Relaxed structures: HfSe3 on GaS

In the stack, the two sheets are strained by up to about 3% to share a cell.

The stack (Ga22Hf12S22Se36), relaxed in r2SCAN+rVV10:
92
Lattice="9.3329 0 0 0.5174 13.0071 0 0 0 28.2856" pbc="T T F"
S 2.003 0.396 6.996
S 7.988 1.581 7.001
S 4.643 2.761 7.003
S 1.297 3.943 6.999
S 7.282 5.127 7.002
S 3.935 6.305 6.999
S 0.586 7.488 7.005
S 6.576 8.673 7.002
S 3.229 9.853 7.003
S 9.215 11.036 6.997
S 5.868 12.218 6.999
Ga 9.322 -0.001 8.074
Ga 5.976 1.179 8.077
Ga 2.63 2.361 8.08
Ga 8.618 3.552 8.08
Ga 5.274 4.729 8.083
Ga 1.926 5.909 8.083
Ga 7.907 7.095 8.087
Ga 4.565 8.272 8.081
Ga 1.216 9.458 8.078
Ga 7.205 10.643 8.079
Ga 3.855 11.824 8.076
Ga 9.328 -0.001 10.507
Ga 5.984 1.181 10.511
Ga 2.633 2.365 10.518
Ga 8.616 3.554 10.519
Ga 5.269 4.733 10.523
Ga 1.917 5.907 10.526
Ga 7.907 7.095 10.528
Ga 4.557 8.274 10.518
Ga 1.214 9.459 10.511
Ga 7.209 10.638 10.509
Ga 3.859 11.819 10.507
S 2.009 0.388 11.581
S 7.997 1.579 11.587
S 4.649 2.754 11.594
S 1.295 3.937 11.611
S 7.282 5.125 11.611
S 3.93 6.307 11.608
S 0.586 7.497 11.607
S 6.568 8.678 11.597
S 3.222 9.858 11.592
S 9.216 11.043 11.59
S 5.871 12.217 11.579
Se 2.257 1.229 15.139
Se 7.151 1.494 15.141
Se 8.561 3.385 15.11
Se 4.13 3.671 15.135
Se 5.54 5.562 15.119
Se 1.117 5.83 15.12
Se 2.513 7.73 15.115
Se 7.431 7.983 15.137
Se 8.819 9.891 15.126
Se 4.412 10.165 15.123
Se 1.377 12.336 15.111
Se 5.801 12.071 15.161
Hf 9.375 1.359 16.741
Hf 6.351 3.532 16.742
Hf 3.328 5.7 16.741
Hf 9.638 7.861 16.742
Hf 6.612 10.025 16.748
Hf 3.584 12.196 16.745
Se 4.709 1.36 17.708
Se 1.684 3.528 17.706
Se 7.994 5.694 17.706
Se 4.969 7.862 17.706
Se 1.944 10.031 17.705
Se 8.254 12.198 17.707
Se 1.555 0.275 18.707
Se 7.865 2.444 18.706
Se 4.84 4.612 18.706
Se 1.816 6.778 18.707
Se 8.125 8.946 18.708
Se 5.097 11.113 18.71
Hf 6.223 0.275 19.672
Hf 3.197 2.443 19.671
Hf 9.506 4.611 19.671
Hf 6.482 6.778 19.672
Hf 3.457 8.946 19.671
Hf 9.765 11.115 19.671
Se 8.437 0.141 21.287
Se 4.011 0.41 21.286
Se 5.411 2.308 21.287
Se 0.985 2.578 21.286
Se 2.386 4.476 21.286
Se 7.294 4.747 21.289
Se 8.695 6.644 21.288
Se 4.269 6.913 21.286
Se 5.669 8.811 21.287
Se 1.244 9.081 21.285
Se 2.644 10.979 21.286
Se 7.553 11.25 21.288
